Relaxed structures: RaPbTeO6

In RaPbTeO6, every Te atom was replaced by S, Se or W. Each began in the structure of RaPbTeO6, and the atoms and the lattice relaxed within its symmetry.

RaPbSO6 (P312), relaxed in PBEsol:
{"group": "P312", "cell": {"a": 5.239, "c": 5.715}, "sites": [["O", "6l", 0.265, 0.0125, 0.6777], ["Pb", "1f", "2/3", "1/3", 0.5], ["Ra", "1c", "1/3", "2/3", 0], ["S", "1b", 0, 0, 0.5]]}

RaPbSO6 (P312), relaxed in r2SCAN+rVV10:
{"group": "P312", "cell": {"a": 5.219, "c": 5.743}, "sites": [["O", "6l", 0.2659, 0.0127, 0.6756], ["Pb", "1f", "2/3", "1/3", 0.5], ["Ra", "1c", "1/3", "2/3", 0], ["S", "1b", 0, 0, 0.5]]}

RaPbSeO6 (P312), relaxed in PBEsol:
{"group": "P312", "cell": {"a": 5.365, "c": 5.808}, "sites": [["O", "6l", 0.2842, 0.0227, 0.6873], ["Pb", "1f", "2/3", "1/3", 0.5], ["Ra", "1c", "1/3", "2/3", 0], ["Se", "1b", 0, 0, 0.5]]}

RaPbSeO6 (P312), relaxed in r2SCAN+rVV10:
{"group": "P312", "cell": {"a": 5.346, "c": 5.827}, "sites": [["O", "6l", 0.2842, 0.0229, 0.6851], ["Pb", "1f", "2/3", "1/3", 0.5], ["Ra", "1c", "1/3", "2/3", 0], ["Se", "1b", 0, 0, 0.5]]}

RaPbWO6 (P312), relaxed in PBEsol:
{"group": "P312", "cell": {"a": 5.554, "c": 5.698}, "sites": [["O", "6l", 0.3008, 0.0446, 0.6994], ["Pb", "1f", "2/3", "1/3", 0.5], ["Ra", "1c", "1/3", "2/3", 0], ["W", "1b", 0, 0, 0.5]]}

RaPbWO6 (P312), relaxed in r2SCAN+rVV10:
{"group": "P312", "cell": {"a": 5.548, "c": 5.68}, "sites": [["O", "6l", 0.3021, 0.0485, 0.6998], ["Pb", "1f", "2/3", "1/3", 0.5], ["Ra", "1c", "1/3", "2/3", 0], ["W", "1b", 0, 0, 0.5]]}

RaPbSeO6 (P312), held on the lattice of RaPbTeO6, relaxed in r2SCAN:
{"group": "P312", "cell": {"a": 5.514, "c": 5.913}, "sites": [["O", "6l", 0.2826, 0.0266, 0.6822], ["Pb", "1f", "2/3", "1/3", 0.5], ["Ra", "1c", "1/3", "2/3", 0], ["Se", "1b", 0, 0, 0.5]]}

RaPbSeO6 (P312), held on the lattice of RaPbTeO6, relaxed in PBEsol:
{"group": "P312", "cell": {"a": 5.518, "c": 5.854}, "sites": [["O", "6l", 0.2826, 0.0255, 0.6854], ["Pb", "1f", "2/3", "1/3", 0.5], ["Ra", "1c", "1/3", "2/3", 0], ["Se", "1b", 0, 0, 0.5]]}

RaPbSeO6 (P312), held on the lattice of RaPbTeO6, relaxed in r2SCAN+rVV10:
{"group": "P312", "cell": {"a": 5.501, "c": 5.859}, "sites": [["O", "6l", 0.2828, 0.0265, 0.6838], ["Pb", "1f", "2/3", "1/3", 0.5], ["Ra", "1c", "1/3", "2/3", 0], ["Se", "1b", 0, 0, 0.5]]}
